Relaxed structures from a DFT study of S at the Σ7 (321)[-111] symmetric tilt grain boundary in fcc Cu

They can include metastable forms and reference structures, such as a clean host or a free molecule. Learned potentials proposed many of the starting structures, and made any amorphous part.

A bicrystal and its third vector (Cu199S), relaxed in r2SCAN:
200
Lattice="8.2576 -3.8621 0.0001 8.2576 7.7243 -0.001 -0.0008 -0.0022 24.4568" pbc="T T T"
Cu 5.232 -0.894 0.665
Cu 11.423 -0.894 0.663
Cu 9.358 2.968 0.664
Cu 15.551 2.967 0.664
Cu 9.487 0.563 1.049
Cu 13.619 4.427 1.049
Cu 3.297 0.564 1.051
Cu 7.425 4.423 1.053
Cu 9.487 -2.154 1.67
Cu 7.424 1.713 1.673
Cu 13.618 1.71 1.67
Cu 11.553 5.572 1.669
Cu 7.429 -0.765 1.844
Cu 5.364 3.096 1.844
Cu 11.556 3.096 1.844
Cu 9.492 6.957 1.843
Cu 7.428 -3.175 2.51
Cu 5.365 0.686 2.507
Cu 11.555 0.688 2.506
Cu 9.492 4.546 2.515
Cu 5.384 -1.775 3.015
Cu 3.319 2.085 3.014
Cu 9.511 2.083 3.015
Cu 7.448 5.947 3.014
Cu 3.285 -0.412 3.424
Cu 9.477 -0.411 3.423
Cu 7.414 3.452 3.429
Cu 13.606 3.453 3.423
Cu 1.234 0.923 3.96
Cu 7.427 0.921 3.96
Cu 5.361 4.783 3.955
Cu 11.553 4.783 3.954
Cu 7.436 -1.53 4.392
Cu 5.372 2.33 4.39
Cu 11.563 2.331 4.389
Cu 9.5 6.196 4.393
Cu 5.358 -0.141 4.905
Cu 11.546 -0.144 4.897
Cu 9.483 3.714 4.911
Cu 15.679 3.722 4.903
Cu 3.299 1.226 5.379
Cu 9.489 1.226 5.384
Cu 7.425 5.092 5.38
Cu 13.621 5.095 5.378
Cu 3.296 -1.256 5.827
Cu 9.485 -1.255 5.83
Cu 7.423 2.602 5.834
Cu 13.616 2.608 5.824
Cu 1.237 0.118 6.339
Cu 7.429 0.109 6.336
Cu 5.361 3.97 6.323
Cu 11.555 3.974 6.325
Cu 7.424 -2.354 6.822
Cu 5.357 1.5 6.819
Cu 11.548 1.503 6.805
Cu 9.482 5.364 6.813
Cu 5.365 -0.963 7.285
Cu 3.291 2.888 7.266
Cu 9.488 2.887 7.3
Cu 7.426 6.761 7.281
Cu 3.303 0.393 7.773
Cu 9.492 0.384 7.785
Cu 7.424 4.253 7.762
Cu 13.619 4.261 7.757
Cu 9.481 -2.083 8.226
Cu 7.412 1.756 8.219
Cu 13.619 1.767 8.196
Cu 11.544 5.63 8.197
Cu 5.355 3.133 8.721
Cu 11.555 3.131 8.728
Cu 9.493 6.998 8.725
Cu 7.429 -0.72 8.755
Cu 11.56 0.68 9.206
Cu 7.398 -3.162 9.265
Cu 5.333 0.697 9.281
Cu 9.46 4.553 9.26
Cu 5.363 -1.772 9.625
Cu 3.299 2.096 9.621
Cu 9.479 2.07 9.636
Cu 7.447 5.957 9.623
Cu 3.272 -0.49 10.149
Cu 7.391 3.379 10.123
Cu 13.627 3.374 10.115
Cu 9.46 -0.499 10.217
Cu 1.202 0.91 10.548
Cu 5.352 4.791 10.538
Cu 11.526 4.797 10.528
Cu 7.375 0.923 10.59
Cu 7.455 -1.52 11.397
Cu 5.456 2.393 11.417
Cu 11.771 2.462 11.433
Cu 9.583 6.235 11.412
Cu 5.252 -0.222 11.705
Cu 11.572 -0.193 11.709
Cu 9.431 3.679 11.688
Cu 15.618 3.658 11.711
Cu 3.296 1.245 11.82
S 9.787 1.274 11.79
Cu 7.451 5.077 11.818
Cu 13.591 5.052 11.817
Cu 9.197 -2.93 12.891
Cu 6.991 0.904 12.93
Cu 5.113 4.779 12.916
Cu 11.281 4.759 12.894
Cu 9.056 -0.486 13.194
Cu 2.878 -0.557 13.273
Cu 7.023 3.313 13.306
Cu 13.233 3.315 13.343
Cu 9.085 2.082 13.817
Cu 4.956 -1.722 13.903
Cu 2.87 2.154 13.907
Cu 7.049 6.009 13.904
Cu 7.019 -3.1 14.087
Cu 4.893 0.733 14.143
Cu 9.091 4.599 14.08
Cu 11.209 0.722 14.219
Cu 7.024 -0.691 14.738
Cu 4.962 3.155 14.744
Cu 11.152 3.165 14.747
Cu 9.091 7.041 14.731
Cu 9.058 -2.06 15.221
Cu 7.004 1.771 15.249
Cu 11.126 5.637 15.244
Cu 13.218 1.777 15.271
Cu 9.106 0.405 15.647
Cu 2.89 0.404 15.674
Cu 7.037 4.269 15.665
Cu 13.228 4.277 15.681
Cu 9.091 2.919 16.137
Cu 4.958 -0.931 16.197
Cu 11.151 -0.94 16.209
Cu 15.286 2.94 16.19
Cu 7.017 -2.334 16.628
Cu 4.951 1.52 16.638
Cu 11.148 1.528 16.645
Cu 9.077 5.386 16.618
Cu 0.834 0.147 17.126
Cu 7.034 0.135 17.135
Cu 4.968 3.993 17.143
Cu 11.155 4.002 17.137
Cu 2.892 -1.237 17.619
Cu 9.086 -1.233 17.615
Cu 7.03 2.626 17.61
Cu 13.219 2.632 17.627
Cu 2.896 1.246 18.072
Cu 9.091 1.25 18.057
Cu 7.027 5.114 18.061
Cu 13.218 5.115 18.071
Cu 9.088 3.74 18.541
Cu 4.959 -0.117 18.569
Cu 11.15 -0.117 18.57
Cu 15.281 3.749 18.565
Cu 9.094 6.217 19.043
Cu 7.029 -1.508 19.055
Cu 4.967 2.352 19.055
Cu 11.159 2.354 19.053
Cu 9.089 -2.903 19.514
Cu 7.026 0.96 19.513
Cu 13.218 0.959 19.519
Cu 11.151 4.819 19.518
Cu 2.893 -0.399 20.01
Cu 9.087 -0.396 20.006
Cu 7.026 3.468 19.999
Cu 13.216 3.467 20.013
Cu 4.966 -1.77 20.445
Cu 2.902 2.091 20.443
Cu 9.097 2.092 20.435
Cu 7.031 5.954 20.438
Cu 7.022 -3.141 20.968
Cu 4.958 0.721 20.971
Cu 11.15 0.722 20.969
Cu 9.086 4.581 20.953
Cu 7.048 -0.703 21.504
Cu 4.986 3.157 21.503
Cu 11.177 3.156 21.505
Cu 9.11 7.018 21.503
Cu 9.076 -2.099 21.854
Cu 7.016 1.767 21.851
Cu 13.206 1.763 21.858
Cu 11.138 5.624 21.857
Cu 2.902 0.496 22.387
Cu 9.095 0.496 22.384
Cu 7.034 4.355 22.381
Cu 13.224 4.359 22.39
Cu 4.973 -0.924 22.778
Cu 11.167 -0.923 22.774
Cu 9.101 2.942 22.772
Cu 15.291 2.939 22.775
Cu 6.924 -2.388 23.649
Cu 4.86 1.472 23.65
Cu 11.048 1.473 23.648
Cu 8.984 5.335 23.645
Cu 0.88 0.188 23.931
Cu 7.079 0.188 23.932
Cu 5.016 4.049 23.932
Cu 11.202 4.049 23.93
Cu 9.068 -1.236 24.048
Cu 7.002 2.627 24.048
Cu 2.87 -1.233 24.05
Cu 13.189 2.628 24.051

A bicrystal and its third vector (Cu49S), relaxed in r2SCAN:
50
Lattice="4.1288 3.8621 0.0001 -2.0644 3.8621 -0.0049 0.0195 -0.0204 24.472" pbc="T T T"
Cu 1.116 6.817 0.659
Cu 1.26 4.418 1.052
Cu 1.254 1.693 1.666
Cu -0.808 3.08 1.833
Cu 3.326 4.533 2.509
Cu 1.278 5.935 3.009
Cu 1.245 3.438 3.417
Cu -0.805 4.772 3.95
Cu -0.797 2.322 4.381
Cu 3.317 3.706 4.901
Cu 1.26 5.079 5.366
Cu 1.255 2.597 5.819
Cu -0.801 3.97 6.324
Cu 3.323 5.358 6.795
Cu 1.26 6.738 7.272
Cu 1.265 4.246 7.753
Cu 1.255 1.768 8.212
Cu -0.813 3.125 8.719
Cu 3.321 4.537 9.205
Cu 1.246 5.948 9.62
Cu 1.203 3.389 10.127
Cu -0.867 4.783 10.579
Cu -0.715 2.357 11.379
Cu 3.273 3.662 11.7
S 1.341 5.071 11.782
Cu 0.835 0.954 12.964
Cu 0.814 3.389 13.285
Cu 0.857 5.959 13.852
Cu 2.929 4.533 14.28
Cu -1.198 3.142 14.763
Cu 0.854 1.791 15.26
Cu 0.868 4.257 15.701
Cu 2.933 2.882 16.198
Cu 2.926 5.365 16.677
Cu -1.193 3.987 17.154
Cu 0.868 2.609 17.644
Cu 0.865 5.087 18.098
Cu 2.93 3.715 18.58
Cu -1.192 2.331 19.075
Cu 0.865 0.935 19.539
Cu 0.865 3.44 20.031
Cu 0.872 5.927 20.465
Cu 2.928 4.553 20.982
Cu -1.174 3.13 21.52
Cu 0.854 1.734 21.877
Cu 0.875 4.327 22.41
Cu 2.943 2.912 22.793
Cu 2.835 5.307 23.654
Cu -1.143 4.017 23.945
Cu 0.846 2.592 24.072
